Relaxed surfaces of TiTaSi4 (F222)

Miller indices refer to the conventional cell with roughly a = 8.3 Å, b = 4.8 Å, c = 8.6 Å. A slab's termination, or an adsorbate's site, needn't be the most stable one. Unless it was free, the lattice is the bulk crystal's, which may come from another functional.

A (311) slab (16 Si, 4 Ta and 4 Ti atoms), relaxed in r2SCAN with the first 12 atoms held:
24
Lattice="4.9123 0 0 -1.4139 7.518 0 0 0 22.5287" pbc="T T F"
Ti 0 0 9.847
Si 1.166 2.446 9.756
Si 2.332 5.072 9.937
Ta 3.622 2.887 10.423
Si -0.124 5.365 10.38
Si 2.456 0.41 10.466
Si 2.332 6.478 12.063
Si 0 1.585 12.243
Ti 1.166 4.032 12.153
Si 2.456 1.878 12.686
Ta -0.124 6.919 12.729
Si 3.622 4.442 12.772
Si 3.472 6.013 7.54
Si 1.172 1.076 7.61
Ti 2.358 3.525 7.639
Si 3.601 1.304 8.049
Si -0.121 3.998 8.104
Ta 1.029 6.397 8.213
Ti 3.728 0.529 14.377
Si -0.03 2.902 14.519
Si 1.185 5.631 14.56
Ta 2.421 3.412 14.876
Si 3.581 5.879 15.008
Si 1.279 0.899 15.052

A (311) slab (16 Si, 4 Ta and 4 Ti atoms), relaxed in r2SCAN with the first 12 atoms held:
24
Lattice="4.9123 0 0 -1.4139 7.518 0 0 0 22.5287" pbc="T T F"
Si 3.472 6.013 6.29
Si 1.172 1.076 6.36
Ti 2.358 3.525 6.389
Si 3.601 1.304 6.799
Si -0.121 3.998 6.854
Ta 1.029 6.397 6.963
Si 1.166 2.446 8.506
Ti 0 0 8.597
Si 2.332 5.072 8.687
Si -0.124 5.365 9.13
Si 2.456 0.41 9.216
Ta 3.622 2.887 9.173
Si 2.343 6.518 10.87
Si -0.015 1.63 11.049
Ti 1.176 4.088 11
Si 2.423 1.914 11.438
Ta -0.112 6.948 11.526
Si 3.622 4.491 11.585
Ti 3.708 0.574 13.157
Si -0.047 2.932 13.316
Si 1.171 5.673 13.388
Ta 2.403 3.44 13.652
Si 1.263 0.925 13.834
Si 3.576 5.927 13.804

A (311) slab (16 Si, 4 Ta and 4 Ti atoms), relaxed in r2SCAN with the first 12 atoms held:
24
Lattice="4.9123 0 0 -1.4139 7.518 0 0 0 22.5287" pbc="T T F"
Si 1.279 0.899 6.227
Si 3.581 5.879 6.271
Ta 2.421 3.412 6.403
Si 1.185 5.631 6.719
Si -0.03 2.902 6.76
Ti 3.728 0.529 6.901
Si 3.622 4.442 8.506
Ta -0.124 6.919 8.549
Si 2.456 1.878 8.592
Si 0 1.585 9.036
Ti 1.166 4.032 9.126
Si 2.332 6.478 9.216
Si 2.449 0.372 10.869
Ta 3.607 2.842 10.924
Si -0.098 5.319 10.962
Si 2.375 5.052 11.361
Ti 3.49 7.491 11.476
Si 1.151 2.385 11.585
Ta 1.045 6.356 13.103
Si -0.113 3.966 13.216
Si 3.605 1.267 13.29
Si 1.173 1.027 13.72
Ti 2.367 3.493 13.666
Si 3.485 5.982 13.779

A (311) slab with H added as an adsorbate (1 H, 32 Si, 8 Ta and 8 Ti atoms), relaxed in r2SCAN with the first 24 atoms held:
49
Lattice="3.4984 7.518 0 -9.8245 0 0 0 0 22.5287" pbc="T T F"
Si -6.353 6.013 6.29
Si -1.441 6.013 6.29
Si -8.653 1.076 6.36
Si -3.74 1.076 6.36
Ti -7.466 3.525 6.389
Ti -2.554 3.525 6.389
Si -6.223 1.304 6.799
Si -1.311 1.304 6.799
Si -5.033 3.998 6.854
Si -0.121 3.998 6.854
Ta -3.883 6.397 6.963
Ta 1.029 6.397 6.963
Si -8.658 2.446 8.506
Si -3.746 2.446 8.506
Ti -4.912 0 8.597
Ti 0 0 8.597
Si -2.58 5.072 8.687
Si 2.332 5.072 8.687
Si -5.036 5.365 9.13
Si -0.124 5.365 9.13
Si -7.368 0.41 9.216
Si -2.456 0.41 9.216
Ta -6.202 2.887 9.173
Ta -1.29 2.887 9.173
Si -2.568 6.513 10.859
Si 2.34 6.518 10.873
Si -0.014 1.617 11.036
Ti -3.751 4.088 10.999
Ti 1.156 4.086 11.011
Si -4.926 1.633 11.051
Si -2.483 1.917 11.429
Si -7.404 1.913 11.456
Ta -5.016 6.933 11.519
Ta -0.115 6.952 11.507
Si -6.219 4.485 11.596
Si -1.301 4.484 11.569
Ti -6.092 0.555 13.145
Ti -1.185 0.588 13.154
Si -4.928 2.922 13.322
Si -0.02 2.91 13.35
Si -3.724 5.656 13.394
Si 1.209 5.721 13.389
Ta -2.485 3.423 13.633
Ta -7.418 3.417 13.718
Si -8.528 0.851 13.841
Si -1.28 5.905 13.803
Si -6.213 5.954 13.82
Si -3.631 0.892 13.852
H 0.973 3.553 14.839

A (311) slab with H added as an adsorbate (1 H, 32 Si, 8 Ta and 8 Ti atoms), relaxed in r2SCAN with the first 24 atoms held:
49
Lattice="3.4984 7.518 0 -9.8245 0 0 0 0 22.5287" pbc="T T F"
Si -6.353 6.013 6.29
Si -1.441 6.013 6.29
Si -8.653 1.076 6.36
Si -3.74 1.076 6.36
Ti -7.466 3.525 6.389
Ti -2.554 3.525 6.389
Si -6.223 1.304 6.799
Si -1.311 1.304 6.799
Si -5.033 3.998 6.854
Si -0.121 3.998 6.854
Ta -3.883 6.397 6.963
Ta 1.029 6.397 6.963
Si -8.658 2.446 8.506
Si -3.746 2.446 8.506
Ti -4.912 0 8.597
Ti 0 0 8.597
Si -2.58 5.072 8.687
Si 2.332 5.072 8.687
Si -5.036 5.365 9.13
Si -0.124 5.365 9.13
Si -7.368 0.41 9.216
Si -2.456 0.41 9.216
Ta -6.202 2.887 9.173
Ta -1.29 2.887 9.173
Si -2.567 6.518 10.862
Si 2.346 6.521 10.855
Si -0.021 1.627 11.043
Ti -3.744 4.084 10.986
Ti 1.166 4.095 11.017
Si -4.928 1.628 11.053
Si -7.407 1.913 11.449
Si -2.492 1.914 11.436
Ta -5.02 6.947 11.523
Ta -0.109 6.943 11.526
Si -6.201 4.484 11.584
Si -1.3 4.488 11.576
Ti -1.194 0.571 13.148
Ti -6.106 0.569 13.159
Si -4.932 2.912 13.298
Si -0.042 2.886 13.296
Si -3.718 5.667 13.366
Si 1.251 5.7 13.357
Ta -2.489 3.438 13.641
Ta -7.405 3.459 13.678
Si -1.325 5.927 13.821
Si -6.195 5.961 13.808
Si -8.54 0.897 13.852
Si -3.633 0.917 13.861
H 1.24 4.525 14.677

A (311) slab with H added as an adsorbate (1 H, 32 Si, 8 Ta and 8 Ti atoms), relaxed in r2SCAN with the first 24 atoms held:
49
Lattice="3.4984 7.518 0 -9.8245 0 0 0 0 22.5287" pbc="T T F"
Si -6.353 6.013 6.29
Si -1.441 6.013 6.29
Si -8.653 1.076 6.36
Si -3.74 1.076 6.36
Ti -7.466 3.525 6.389
Ti -2.554 3.525 6.389
Si -6.223 1.304 6.799
Si -1.311 1.304 6.799
Si -5.033 3.998 6.854
Si -0.121 3.998 6.854
Ta -3.883 6.397 6.963
Ta 1.029 6.397 6.963
Si -8.658 2.446 8.506
Si -3.746 2.446 8.506
Ti -4.912 0 8.597
Ti 0 0 8.597
Si -2.58 5.072 8.687
Si 2.332 5.072 8.687
Si -5.036 5.365 9.13
Si -0.124 5.365 9.13
Si -7.368 0.41 9.216
Si -2.456 0.41 9.216
Ta -6.202 2.887 9.173
Ta -1.29 2.887 9.173
Si -2.566 6.517 10.861
Si 2.344 6.517 10.87
Si -4.931 1.627 11.045
Si -0.015 1.623 11.045
Ti -3.744 4.091 11.001
Ti 1.165 4.088 10.976
Si -2.49 1.917 11.434
Si -7.409 1.914 11.466
Ta -5.017 6.936 11.512
Ta -0.108 6.948 11.519
Si -6.219 4.498 11.618
Si -1.288 4.49 11.583
Ti -1.194 0.581 13.146
Ti -6.102 0.562 13.153
Si -0.016 2.915 13.245
Si -4.938 2.923 13.255
Si -3.727 5.67 13.388
Si 1.206 5.686 13.382
Ta -2.494 3.426 13.66
Si -8.542 0.852 13.847
Ta -7.411 3.421 13.827
Si -1.299 5.92 13.8
Si -6.215 5.97 13.823
Si -3.638 0.899 13.855
H 1.646 3.69 15.428
